Relaxed structures: P63/mmc Na3Sb(10-10) on P3121 GaPO4(10-10)

2 cells of Na3Sb(10-10) on 2 of GaPO4(10-10), with [0001] along [1-210]; the film is strained by +4.1% and +2.7% in the plane and −1.4% along its normal. The learned potential PET-MAD placed the film on the substrate, for up to three pairs of terminations. DFT then relaxed up to 6 Å on each side of the interface, with the rest of the substrate held and the rest of the film rigid, and the same atoms of each slab alone.

The interface (30 Ga, 60 Na, 120 O, 30 P and 20 Sb atoms), relaxed in r2SCAN+rVV10:
260
Lattice="9.6847 0 0 0 11.0317 0 0 0 60.48" pbc="T T F"
O 4.493 2.232 7.294
O 9.335 2.232 7.294
O 2.364 1.399 8.428
O 7.206 1.399 8.428
P 3.863 1.833 8.538
P 8.705 1.833 8.538
O 4.492 0.606 9.327
O 9.335 0.606 9.327
Ga 1.389 0.32 9.41
Ga 6.232 0.32 9.41
O 3.915 2.981 9.646
O 8.757 2.981 9.646
O 3.603 8.827 9.611
O 8.446 8.827 9.611
P 2.81 9.055 10.814
P 7.653 9.055 10.814
O 1.82 10.299 10.76
O 6.662 10.299 10.76
O 1.912 7.865 11.24
O 6.754 7.865 11.24
Ga 3.429 2.827 11.324
Ga 8.271 2.827 11.324
O 1.737 2.086 11.487
O 6.58 2.086 11.487
O 3.676 9.445 12.099
O 8.518 9.445 12.099
O 3.671 4.29 12.304
O 8.513 4.29 12.304
O 4.412 1.424 12.518
O 9.254 1.424 12.518
O 4.296 6.685 12.625
O 9.138 6.685 12.625
P 1.09 1.75 12.843
P 5.932 1.75 12.843
Ga 1.127 7.382 12.766
Ga 5.97 7.382 12.766
P 3.524 5.516 13.216
P 8.367 5.516 13.216
Ga 3.424 10.819 13.191
Ga 8.266 10.819 13.191
O 2.058 5.906 13.4
O 6.9 5.906 13.4
O 1.767 0.549 13.489
O 6.61 0.549 13.489
O 1.188 2.978 13.733
O 6.03 2.978 13.733
O 1.146 8.8 13.951
O 5.988 8.8 13.951
O 4.077 5.123 14.599
O 8.92 5.123 14.599
O 4.194 10.399 14.79
O 9.036 10.399 14.79
Ga 0.229 3.677 15.123
Ga 5.072 3.677 15.123
P 0.236 9.193 15.123
P 5.078 9.193 15.123
O 4.194 7.987 15.456
O 9.036 7.987 15.456
O 4.077 2.231 15.647
O 8.92 2.231 15.647
O 1.139 9.586 16.295
O 5.982 9.586 16.295
O 1.246 4.31 16.491
O 6.089 4.31 16.491
O 2.047 1.446 16.819
O 6.889 1.446 16.819
O 1.823 6.722 16.824
O 6.666 6.722 16.824
P 3.514 1.839 17.015
P 8.356 1.839 17.015
Ga 3.517 7.354 17.021
Ga 8.36 7.354 17.021
Ga 1.096 0 17.418
Ga 5.938 0 17.418
P 1.093 5.516 17.424
P 5.935 5.516 17.424
O 4.245 0.633 17.614
O 9.087 0.633 17.614
O 4.468 5.908 17.62
O 9.31 5.908 17.62
O 3.667 3.044 17.948
O 8.51 3.044 17.948
O 3.561 8.8 18.144
O 8.403 8.8 18.144
O 1.656 5.123 18.792
O 6.498 5.123 18.792
O 1.773 10.399 18.983
O 6.615 10.399 18.983
Ga 2.65 3.677 19.316
Ga 7.493 3.677 19.316
P 2.657 9.193 19.316
P 7.499 9.193 19.316
O 1.773 7.987 19.649
O 6.615 7.987 19.649
O 1.656 2.231 19.84
O 6.498 2.231 19.84
O 3.561 9.586 20.489
O 8.403 9.586 20.489
O 3.667 4.31 20.685
O 8.51 4.31 20.685
O 4.468 1.446 21.012
O 9.31 1.446 21.012
O 4.245 6.722 21.018
O 9.087 6.722 21.018
P 1.093 1.839 21.209
P 5.935 1.839 21.209
Ga 1.096 7.354 21.215
Ga 5.938 7.354 21.215
Ga 3.517 0 21.612
Ga 8.36 0 21.612
P 3.514 5.516 21.617
P 8.356 5.516 21.617
O 1.823 0.633 21.808
O 6.666 0.633 21.808
O 2.047 5.908 21.814
O 6.889 5.908 21.814
O 1.246 3.044 22.141
O 6.089 3.044 22.141
O 1.139 8.8 22.338
O 5.982 8.8 22.338
O 4.077 5.123 22.986
O 8.92 5.123 22.986
O 4.194 10.399 23.177
O 9.036 10.399 23.177
Ga 0.229 3.677 23.51
Ga 5.072 3.677 23.51
P 0.236 9.193 23.51
P 5.078 9.193 23.51
O 4.194 7.987 23.843
O 9.036 7.987 23.843
O 4.077 2.231 24.034
O 8.92 2.231 24.034
O 1.146 9.577 24.69
O 5.989 9.572 24.691
O 1.319 4.299 24.811
O 6.172 4.36 24.782
O 1.871 6.743 24.98
O 2.065 1.409 25.249
O 6.679 6.796 25.189
O 6.896 1.479 25.302
P 3.554 1.749 25.4
P 8.382 1.851 25.432
Ga 3.521 7.465 25.462
Ga 8.355 7.542 25.482
P 1.219 5.556 25.669
P 6.056 5.529 25.756
Ga 1.093 11.004 25.839
O 4.266 0.493 25.898
Ga 6.013 10.985 25.871
O 9.098 0.621 25.989
O 9.367 5.879 25.966
O 4.514 5.827 26.052
O 3.78 2.848 26.441
O 8.615 3.009 26.412
O 8.346 8.977 26.571
O 3.392 8.633 26.88
O 1.877 5.208 27.012
O 6.675 5.101 27.088
Ga 3.57 4.478 27.169
Ga 8.458 4.624 27.23
O 1.649 10.339 27.443
O 1.085 7.796 27.496
O 6.544 10.451 27.512
P 2.135 8.923 27.748
P 7.545 9.286 27.892
O 6.72 8.027 28.204
O 9.309 4.868 28.791
O 4.051 4.287 28.883
O 8.398 9.771 29.018
Ga 1.287 7.072 29.237
O 4.521 6.704 29.304
O 2.349 8.738 29.276
O 7.198 5.757 29.78
P 3.814 5.486 29.906
O 2.287 5.744 29.902
Ga 6.189 7.404 29.935
Na 6.715 0.033 30.147
Na 6.069 3.794 30.107
P 8.69 5.56 30.087
O 9.376 6.989 30.1
O 4.326 4.991 31.214
Na 9.21 9.194 31.153
O 8.971 4.745 31.287
Na 3.233 9.215 31.402
Na 9.621 2.658 32.066
Sb 6.231 8.52 32.171
Sb 6.538 2.066 32.324
Na 3.525 2.99 32.329
Na 4.631 5.792 33.334
Na 8.137 5.078 33.418
Sb 1.51 10.805 33.448
Na 4.724 10.95 33.68
Na 8.072 10.894 33.761
Sb 1.625 5.081 33.938
Na 1.536 8 34.857
Na 1.505 2.341 35.131
Na 6.34 2.548 35.2
Na 6.572 7.955 35.177
Na 3.205 5.221 36.646
Sb 6.437 5.219 36.605
Na 3.205 10.737 36.646
Sb 6.437 10.734 36.605
Na 9.665 5.221 36.65
Na 9.665 10.737 36.65
Sb 1.594 2.462 38.201
Na 4.822 2.465 38.156
Na 8.049 2.461 38.157
Sb 1.594 7.978 38.201
Na 4.822 7.981 38.156
Na 8.049 7.977 38.157
Na 1.594 5.222 39.676
Na 6.436 5.219 39.655
Na 1.594 10.738 39.676
Na 6.436 10.735 39.655
Sb 6.437 2.461 41.13
Sb 6.437 7.976 41.13
Na 3.205 2.463 41.171
Na 9.665 2.463 41.175
Na 3.205 7.979 41.171
Na 9.665 7.979 41.175
Sb 1.594 5.22 42.725
Na 4.822 5.223 42.681
Na 8.049 5.219 42.682
Sb 1.594 10.736 42.725
Na 4.822 10.739 42.681
Na 8.049 10.735 42.682
Na 1.594 2.464 44.201
Na 6.436 2.462 44.18
Na 1.594 7.98 44.201
Na 6.436 7.977 44.18
Na 3.205 5.221 45.696
Sb 6.437 5.219 45.655
Na 9.665 5.221 45.7
Na 3.205 10.737 45.696
Sb 6.437 10.734 45.655
Na 9.665 10.737 45.7
Na 4.822 2.465 47.206
Na 8.049 2.461 47.207
Na 4.822 7.981 47.206
Na 8.049 7.977 47.207
Sb 1.594 2.462 47.25
Sb 1.594 7.978 47.25
Na 1.6 5.219 48.698
Na 6.443 5.217 48.718
Na 1.6 10.735 48.698
Na 6.443 10.732 48.718
Na 3.209 2.463 50.164
Na 9.664 2.46 50.175
Na 3.209 7.979 50.164
Na 9.664 7.976 50.175
Sb 6.436 2.464 50.343
Sb 6.436 7.98 50.343
Na 4.714 5.223 51.594
Na 8.157 5.224 51.595
Na 4.714 10.739 51.594
Na 8.157 10.74 51.595
Sb 1.594 5.235 51.74
Sb 1.594 10.751 51.74
Na 1.615 2.477 53.139
Na 1.615 7.993 53.139

The strained slab of P63/mmc Na3Sb(10-10) alone (60 Na and 20 Sb atoms), relaxed in r2SCAN+rVV10:
80
Lattice="9.6847 0 0 0 11.0317 0 0 0 35.84" pbc="T T F"
Na 6.39 5.082 6.674
Na 6.394 10.599 6.671
Sb 6.38 2.323 8.111
Sb 6.388 7.84 8.112
Na 3.259 2.331 8.235
Na 3.268 7.841 8.249
Na 9.507 7.827 8.235
Na 9.497 2.303 8.251
Sb 1.543 5.074 9.526
Sb 1.54 10.59 9.526
Na 4.77 5.074 9.661
Na 8.002 5.072 9.665
Na 4.769 10.604 9.655
Na 7.998 10.568 9.668
Na 1.551 2.315 11.125
Na 6.388 2.313 11.14
Na 1.538 7.83 11.124
Na 6.374 7.829 11.141
Na 3.15 5.074 12.639
Sb 6.382 5.071 12.598
Na 9.61 5.073 12.643
Na 3.15 10.589 12.639
Sb 6.382 10.587 12.598
Na 9.61 10.589 12.643
Na 4.767 2.317 14.149
Na 7.994 2.313 14.15
Na 4.767 7.833 14.149
Na 7.994 7.829 14.15
Sb 1.539 2.314 14.194
Sb 1.539 7.83 14.194
Na 6.381 5.072 15.648
Na 6.381 10.588 15.648
Na 1.539 5.074 15.669
Na 1.539 10.59 15.669
Sb 6.382 2.313 17.123
Sb 6.382 7.829 17.123
Na 3.15 2.316 17.164
Na 9.61 2.315 17.168
Na 3.15 7.832 17.164
Na 9.61 7.831 17.168
Sb 1.539 5.072 18.718
Na 4.767 5.075 18.674
Na 7.994 5.071 18.675
Sb 1.539 10.588 18.718
Na 4.767 10.591 18.674
Na 7.994 10.587 18.675
Na 1.539 2.316 20.194
Na 6.381 2.314 20.173
Na 1.539 7.832 20.194
Na 6.381 7.83 20.173
Sb 6.382 5.071 21.648
Sb 6.382 10.587 21.648
Na 3.15 5.074 21.689
Na 9.61 5.073 21.693
Na 3.15 10.589 21.689
Na 9.61 10.589 21.693
Sb 1.539 2.314 23.243
Na 4.767 2.317 23.199
Na 7.994 2.313 23.2
Sb 1.539 7.83 23.243
Na 4.767 7.833 23.199
Na 7.994 7.829 23.2
Na 1.544 5.072 24.691
Na 6.388 5.069 24.711
Na 1.544 10.588 24.691
Na 6.388 10.585 24.711
Na 3.154 2.316 26.157
Na 9.609 2.312 26.168
Na 3.154 7.832 26.157
Na 9.609 7.828 26.168
Sb 6.381 2.316 26.336
Sb 6.381 7.832 26.336
Na 4.659 5.075 27.587
Na 8.102 5.076 27.588
Na 4.659 10.591 27.587
Na 8.102 10.592 27.588
Sb 1.539 5.087 27.733
Sb 1.539 10.603 27.733
Na 1.56 2.329 29.132
Na 1.56 7.845 29.132
